Relaxed structures: Ba0.5Pb0.5Hf0.5Ti0.5O3/BaHf0.5Sn0.5O3 on SrZr0.5Hf0.5O3(001)

Each layer is strained to the substrate's lattice, and an alloy is one ordered cell. In a superlattice, the layers' middles were held while the interfaces relaxed.

Bulk Ba0.5Pb0.5Hf0.5Ti0.5O3, strained in its (001) plane, started from a⁻a⁻c⁺ tilts (Ba0.5Pb0.5Hf0.5Ti0.5O3), relaxed in r2SCAN:
{"group": "P-1", "cell": {"a": 5.796, "b": 5.796, "c": 8.073, "alpha": 90.21, "beta": 90.23, "gamma": 90.0}, "sites": [["Ba", "2i", 0.4972, 0.0028, 0.25], ["Hf", "1a", 0, 0, 0], ["Hf", "1h", 0.5, 0.5, 0.5], ["O", "2i", 0.0031, 0.0127, 0.743], ["O", "2i", 0.2425, 0.2451, 0.4989], ["O", "2i", 0.2445, 0.757, 0.5002], ["O", "2i", 0.2549, 0.2575, 0.0011], ["O", "2i", 0.257, 0.7445, 0.0007], ["O", "2i", 0.4868, 0.4973, 0.757], ["Pb", "2i", 0.0222, 0.4779, 0.75], ["Ti", "1b", 0, 0, 0.5], ["Ti", "1e", 0.5, 0.5, 0]]}

Bulk Ba0.5Pb0.5Hf0.5Ti0.5O3, strained in its (001) plane, started from a⁻a⁻c⁻ tilts (Ba0.5Pb0.5Hf0.5Ti0.5O3), relaxed in r2SCAN:
{"group": "P-1", "cell": {"a": 5.796, "b": 5.796, "c": 8.072, "alpha": 90.22, "beta": 90.22, "gamma": 90.0}, "sites": [["Ba", "2i", 0.0028, 0.4972, 0.25], ["Hf", "1a", 0, 0, 0], ["Hf", "1h", 0.5, 0.5, 0.5], ["O", "2i", 0.0125, 0.0027, 0.743], ["O", "2i", 0.2431, 0.7555, 0.4997], ["O", "2i", 0.245, 0.2426, 0.4993], ["O", "2i", 0.2555, 0.7431, 0.9995], ["O", "2i", 0.2574, 0.2549, 0.0007], ["O", "2i", 0.4975, 0.4873, 0.757], ["Pb", "2i", 0.4779, 0.0221, 0.7499], ["Ti", "1b", 0, 0, 0.5], ["Ti", "1e", 0.5, 0.5, 0]]}

Bulk BaHf0.5Sn0.5O3, strained in its (001) plane, started from a⁻a⁻c⁻ tilts (BaHf0.5Sn0.5O3), relaxed in r2SCAN:
{"group": "I4/m", "cell": {"a": 5.796, "c": 8.373}, "sites": [["Ba", "4d", 0, 0.5, 0.25], ["Hf", "2a", 0, 0, 0], ["O", "4e", 0, 0, 0.2501], ["O", "8h", 0.249, 0.7508, 0.5], ["Sn", "2b", 0, 0, 0.5]]}

A superlattice of the two layers (18 Ba, 12 Hf, 72 O, 6 Pb, 7 Sn and 5 Ti atoms), relaxed in r2SCAN:
120
Lattice="5.796 0 0 0 5.796 0 0.0899 0.0828 49.412" pbc="T T T"
Ba 2.887 0.004 2
O 3.026 2.947 2.009
O 5.78 0.152 2.08
Pb 5.649 2.61 2.098
O 1.454 1.475 4.029
O 4.453 1.566 4.037
Hf 2.844 2.916 4.048
Ti 5.792 5.715 4.036
O 1.431 4.471 4.057
O 4.372 4.508 4.066
O 5.793 0.181 5.997
Pb 5.643 2.698 6.042
Ba 2.897 0.01 6.072
O 3.016 2.917 6.114
Hf 0.032 0.03 8.073
O 1.509 1.523 8.064
O 4.338 1.511 8.078
Ti 2.93 2.928 8.073
O 1.522 4.345 8.067
O 4.351 4.334 8.081
O 2.861 2.92 10.034
Ba 2.954 0.021 10.091
O 0.058 0.111 10.147
Pb 0.168 2.808 10.091
Ti 0.048 0.045 12.109
O 1.454 1.466 12.118
O 4.427 1.454 12.111
Hf 2.946 2.943 12.109
O 1.465 4.433 12.107
O 4.438 4.42 12.1
Ba 2.938 0.069 14.127
Pb 5.723 3.079 14.127
O 0.038 5.775 14.071
O 3.031 2.966 14.184
Hf 0.037 0.131 16.143
O 1.588 1.532 16.136
O 4.379 1.504 16.128
Ti 2.868 2.968 16.136
O 1.615 4.38 16.131
O 4.47 4.317 16.15
O 3.077 2.965 18.107
Ba 2.929 0.081 18.166
Pb 5.6 3.221 18.154
O 0.057 5.723 18.221
Ti 0.041 0.178 20.197
O 1.481 1.418 20.191
O 4.417 1.379 20.169
Hf 2.874 2.974 20.186
O 4.501 4.325 20.176
O 1.511 4.427 20.214
Pb 5.687 3.28 22.13
Ba 2.938 0.091 22.243
O 3.093 2.953 22.228
O 5.821 5.734 22.16
Hf 0.072 0.104 24.297
O 1.526 1.521 24.298
O 4.372 1.476 24.345
Sn 2.962 2.966 24.301
O 1.558 4.443 24.285
O 4.458 4.37 24.27
O 0.08 0.058 26.381
Ba 2.972 0.074 26.393
Ba 0.075 2.982 26.366
O 2.967 2.989 26.387
Sn 0.08 0.077 28.478
O 1.528 1.515 28.473
O 4.436 1.525 28.47
Hf 2.977 2.976 28.479
O 1.518 4.425 28.488
O 4.428 4.434 28.481
O 0.082 0.083 30.571
Ba 2.982 0.079 30.573
Ba 0.084 2.978 30.57
O 2.984 2.974 30.573
Hf 0.089 0.083 32.666
O 1.542 1.537 32.665
O 4.43 1.536 32.667
Sn 2.987 2.981 32.666
O 1.543 4.425 32.665
O 4.431 4.424 32.667
O 0.09 0.083 34.76
Ba 2.987 0.083 34.759
Ba 0.089 2.981 34.759
O 2.985 2.981 34.759
Sn 0.089 0.083 36.853
O 1.532 1.527 36.854
O 4.441 1.526 36.852
Hf 2.987 2.981 36.853
O 1.533 4.435 36.854
O 4.441 4.434 36.852
O 0.088 0.083 38.945
Ba 2.987 0.083 38.946
Ba 0.089 2.981 38.946
O 2.988 2.981 38.946
Hf 0.091 0.086 41.03
O 1.546 1.541 41.033
O 4.434 1.542 41.034
Sn 2.99 2.986 41.03
O 1.546 4.429 41.028
O 4.433 4.43 41.029
O 0.093 0.084 43.118
Ba 2.992 0.092 43.114
Ba 0.094 2.989 43.117
O 2.992 2.996 43.114
Sn 0.096 0.096 45.201
O 1.537 1.542 45.19
O 4.446 1.538 45.195
Hf 2.994 2.993 45.199
O 4.451 4.446 45.211
O 1.543 4.452 45.211
O 0.101 0.122 47.288
Ba 2.996 0.101 47.276
Ba 0.098 2.988 47.302
O 2.993 2.977 47.285
O 4.406 4.492 49.317
O 1.581 1.535 49.382
O 4.483 1.597 49.399
Sn 2.992 3.007 49.36
O 1.56 4.456 49.355
Hf 0.103 5.866 49.364
